Relaxed surfaces of ScRbTe2O8 (P2/c)

Miller indices refer to the conventional cell with roughly a = 11.2 Å, b = 5.7 Å, c = 5.2 Å, beta = 91.0°. A slab's termination, or an adsorbate's site, needn't be the most stable one. Unless it was free, the lattice is the bulk crystal's, which may come from another functional.

A (010) slab (32 O, 4 Rb, 4 Sc and 8 Te atoms), relaxed in r2SCAN+rVV10:
48
Lattice="5.1419 0 0 0.5243 11.2626 0 0 0 25.8508" pbc="T T F"
Rb 1.548 5.631 7.798
O 3.625 3.632 7.948
O 4.612 7.63 7.948
O 5.054 1.172 8.043
O 3.183 10.091 8.043
Sc 1.285 0 8.889
Te 4.277 2.472 9.15
Te 3.96 8.79 9.15
O 0.808 3.406 9.538
O 2.287 7.857 9.538
O 2.678 1.281 9.69
O 5.559 9.981 9.69
O 0.114 1.28 10.656
O 3.391 3.332 10.713
O 4.846 7.931 10.713
O 2.981 9.983 10.656
Te 1.673 2.514 11.096
Te 1.423 8.748 11.096
Rb 4.119 5.631 11.756
Sc 3.856 0 11.855
O 1.036 3.732 12.229
O 2.059 7.531 12.229
O 2.24 1.155 12.334
O 0.855 10.108 12.334
O 4.811 1.155 13.516
O 3.426 10.108 13.516
O 3.607 3.732 13.621
O 4.63 7.531 13.621
Sc 1.285 0 13.996
Rb 1.548 5.631 14.095
Te 4.243 2.514 14.755
Te 3.994 8.748 14.755
O 0.82 3.332 15.138
O 2.275 7.931 15.138
O 2.685 1.28 15.194
O 5.552 9.983 15.194
O 0.107 1.281 16.161
O 2.988 9.981 16.161
O 3.379 3.406 16.313
O 4.858 7.857 16.313
Te 1.707 2.472 16.701
Te 1.389 8.79 16.701
Sc 3.856 0 16.961
O 2.483 1.172 17.807
O 0.612 10.091 17.807
O 1.054 3.632 17.903
O 2.041 7.63 17.903
Rb 4.119 5.631 18.053

A (010) slab (32 O, 4 Rb, 4 Sc and 8 Te atoms), relaxed in r2SCAN+rVV10:
48
Lattice="5.1419 0 0 0.5243 11.2626 0 0 0 26.1193" pbc="T T F"
O 2.502 2.3 7.087
O 0.593 8.963 7.087
O 5.001 1.173 8.085
O 3.236 10.089 8.085
Te 1.34 2.204 8.43
Rb 4.119 5.631 8.409
Te 1.755 9.059 8.43
O 0.894 3.819 9.079
O 2.201 7.443 9.079
Sc 3.856 0 9.267
O 2.168 1.145 9.764
O 0.927 10.117 9.764
O 3.487 3.662 10.847
O 4.75 7.601 10.847
O 4.741 1.146 10.966
O 3.496 10.117 10.966
Rb 1.548 5.631 11.146
Sc 1.285 0 11.362
Te 4.043 2.509 12.105
Te 4.194 8.753 12.105
O 2.419 1.353 12.537
O 0.576 3.427 12.501
O 2.519 7.836 12.501
O 0.676 9.91 12.537
O 4.99 1.353 13.582
O 3.147 3.427 13.618
O 5.09 7.836 13.618
O 3.247 9.91 13.582
Te 1.472 2.509 14.015
Te 1.623 8.753 14.015
Sc 3.856 0 14.757
Rb 4.119 5.631 14.974
O 2.17 1.146 15.154
O 0.925 10.117 15.154
O 0.916 3.662 15.272
O 2.179 7.601 15.272
O 4.739 1.145 16.355
O 3.498 10.117 16.355
Sc 1.285 0 16.852
O 3.465 3.819 17.04
O 4.772 7.443 17.04
Te 3.911 2.204 17.69
Rb 1.548 5.631 17.71
Te 4.326 9.059 17.69
O 2.43 1.173 18.035
O 0.665 10.089 18.035
O 5.073 2.3 19.033
O 3.164 8.963 19.033

A (100) slab (16 O, 2 Rb, 2 Sc and 4 Te atoms), relaxed in r2SCAN+rVV10:
24
Lattice="5.1419 0 0 0 5.6739 0 0 0 27.1626" pbc="T T F"
Rb 1.502 3.709 8.242
O 3.424 3.536 9.948
O 0.735 2.085 9.99
O 3.083 0.566 10.207
O 0.541 5.068 10.26
Te 1.428 0.922 11.147
Te 3.992 4.747 11.138
O 4.899 0.563 12.279
O 2.337 5.101 12.284
O 2.125 2.128 12.474
O 4.685 3.552 12.484
Sc 3.862 1.888 13.575
Sc 1.28 3.786 13.587
O 0.457 2.121 14.678
O 3.017 3.546 14.688
O 2.805 0.573 14.878
O 0.242 5.11 14.884
Te 1.15 0.927 16.025
Te 3.714 4.752 16.016
O 4.601 0.606 16.902
O 2.059 5.108 16.956
O 1.718 2.138 17.214
O 4.407 3.589 17.173
Rb 3.64 1.965 18.921

A (10-1) slab (48 O, 6 Rb, 6 Sc and 12 Te atoms), relaxed in r2SCAN+rVV10:
72
Lattice="5.6739 0 0 0 12.1724 0 0 0 30.713" pbc="T T F"
O 1.765 3.506 7.41
O 5.199 1.182 8.056
O 2.246 0.955 8.383
Te 0.943 2.287 8.436
Rb 1.718 5.942 8.774
O 5.249 3.763 8.86
O 5.157 10.66 9.126
Sc 3.911 0.328 9.339
O 1.594 8.958 10.038
O 0.771 2.293 10.413
Te 0.782 10.523 10.441
O 3.647 2.036 10.589
O 2.188 11.764 10.636
Te 4.75 3.602 10.69
O 3.451 4.847 10.662
O 5.2 12.082 11.146
O 0.509 4.889 11.186
Rb 3.911 7.501 11.552
Sc 1.935 1.346 11.834
O 0.436 10.088 12.276
O 5.09 3.255 12.684
O 3.497 10.116 12.679
Te 4.719 11.413 12.918
O 2.114 3.092 12.956
O 3.529 0.731 13.102
Te 0.946 4.631 13.064
O 2.181 5.921 13.157
O 0.623 0.591 13.362
O 5.132 5.868 13.543
Rb 1.704 8.512 14.107
Sc 3.809 2.446 14.189
O 5.12 11.146 14.775
O 0.561 4.244 15.04
O 2.14 11.033 15.193
Te 0.959 0.199 15.291
O 3.527 4.137 15.303
O 2.146 1.714 15.41
Te 4.715 5.653 15.422
O 3.534 6.991 15.52
O 5.113 1.608 15.673
O 0.554 6.879 15.938
Sc 1.865 3.405 16.524
Rb 3.97 9.512 16.606
O 0.542 12.156 17.17
O 5.051 5.261 17.351
Te 4.728 1.221 17.649
O 2.145 5.12 17.611
O 3.493 12.103 17.556
O 3.56 2.76 17.757
Te 0.955 6.611 17.795
O 0.584 2.597 18.029
O 2.177 7.908 18.034
O 5.238 7.936 18.437
Sc 3.739 4.506 18.879
Rb 1.763 10.523 19.161
O 5.165 0.963 19.527
O 0.474 5.943 19.567
Te 0.923 2.25 20.023
O 2.223 1.005 20.051
O 2.027 3.816 20.124
O 3.485 6.26 20.077
O 4.903 3.559 20.3
Te 4.892 7.501 20.272
O 4.08 9.066 20.675
Sc 1.762 5.524 21.374
O 0.517 7.365 21.587
O 0.425 2.088 21.853
Rb 3.956 12.083 21.939
Te 4.731 3.565 22.277
O 3.427 4.896 22.33
O 0.475 4.669 22.657
O 3.909 2.346 23.303

A (001) slab (32 O, 4 Rb, 4 Sc and 8 Te atoms), relaxed in r2SCAN+rVV10 with the first 18 atoms held:
48
Lattice="5.6739 0 0 0 11.2748 0 0 0 25.5664" pbc="T T F"
O 2.138 7.612 10.873
Te 0.94 2.386 11.481
Rb 3.998 5.578 11.499
Te 0.94 8.769 11.517
Sc 3.793 11.215 11.499
O 2.138 3.543 12.125
O 2.125 10.076 12.283
O 5.11 3.252 12.426
O 5.1 9.864 12.48
O 0.573 1.172 13.086
O 0.564 7.784 13.14
O 3.548 0.96 13.284
O 3.535 7.492 13.441
Te 4.734 2.267 14.049
Rb 1.676 5.458 14.067
Te 4.734 8.649 14.085
Sc 1.881 11.095 14.067
O 3.535 3.424 14.693
O 0.496 9.955 7.756
O 4.059 7.993 7.866
O 0.516 1.546 8.006
O 3.439 1.233 8.217
Rb 2.045 6.005 8.391
O 4.008 3.94 8.506
Sc 1.797 0.158 8.777
Te 4.779 2.348 8.867
Te 4.925 9.182 8.897
O 3.528 10.223 9.627
O 0.481 3.418 9.928
O 0.56 10.158 10.185
O 5.204 7.933 10.368
O 4.974 1.365 10.584
O 2.08 1.101 10.659
O 3.593 9.935 14.908
O 0.7 9.67 14.982
O 0.469 3.103 15.199
O 5.114 0.877 15.381
O 5.193 7.617 15.638
O 2.146 0.813 15.939
Te 0.749 1.854 16.669
Te 0.895 8.688 16.699
Sc 3.877 10.877 16.789
O 1.666 7.095 17.06
Rb 3.629 5.031 17.176
O 2.235 9.803 17.35
O 5.158 9.489 17.561
O 1.615 3.042 17.7
O 5.177 1.081 17.811

A (010) slab (48 O, 6 Rb, 6 Sc and 12 Te atoms), relaxed in r2SCAN+rVV10 with the first 34 atoms held:
72
Lattice="5.1419 0 0 0.5243 11.2626 0 0 0 31.5247" pbc="T T F"
Sc 3.856 0 11.969
O 2.121 1.101 12.214
O 0.828 3.628 12.227
O 2.267 7.634 12.227
O 0.974 10.161 12.214
O 4.692 1.101 13.637
O 3.399 3.628 13.624
O 4.838 7.634 13.624
O 3.545 10.161 13.637
Sc 1.285 0 13.881
Rb 1.548 5.631 14.087
Te 3.988 2.443 14.823
Te 4.249 8.82 14.823
O 2.328 1.304 15.189
O 0.513 3.351 15.198
O 2.582 7.912 15.198
O 0.767 9.958 15.189
O 4.899 1.304 16.336
O 3.084 3.351 16.327
O 5.153 7.912 16.327
O 3.338 9.958 16.336
Te 1.417 2.443 16.702
Te 1.678 8.82 16.702
Rb 4.119 5.631 17.438
Sc 3.856 0 17.643
O 2.121 1.101 17.888
O 0.828 3.628 17.901
O 2.267 7.634 17.901
O 0.974 10.161 17.888
O 4.692 1.101 19.311
O 3.399 3.628 19.298
O 4.838 7.634 19.298
O 3.545 10.161 19.311
Sc 1.285 0 19.555
Rb 1.548 5.631 7.779
O 3.522 3.617 7.892
O 4.715 7.645 7.892
O 4.959 1.174 8.013
O 3.278 10.088 8.013
Sc 1.285 0 8.708
Te 4.159 2.471 9.116
Te 4.078 8.791 9.116
O 0.665 3.436 9.514
O 2.43 7.827 9.514
O 2.511 1.342 9.574
O 0.584 9.92 9.574
O 5.083 1.302 10.639
O 3.154 9.96 10.639
O 3.236 3.364 10.667
O 5.002 7.898 10.667
Te 1.539 2.51 11.036
Te 1.557 8.752 11.036
Rb 4.119 5.631 11.773
Rb 1.548 5.631 19.752
Te 4.11 2.51 20.489
Te 4.127 8.752 20.489
O 2.512 1.302 20.886
O 0.665 3.364 20.858
O 2.431 7.898 20.858
O 0.583 9.96 20.886
O 5.082 1.342 21.95
O 3.236 3.436 22.011
O 5.001 7.827 22.011
O 3.155 9.92 21.95
Te 1.588 2.471 22.409
Te 1.507 8.791 22.409
Sc 3.856 0 22.816
O 2.388 1.174 23.511
O 0.707 10.088 23.511
O 0.951 3.617 23.632
O 2.144 7.645 23.632
Rb 4.119 5.631 23.746
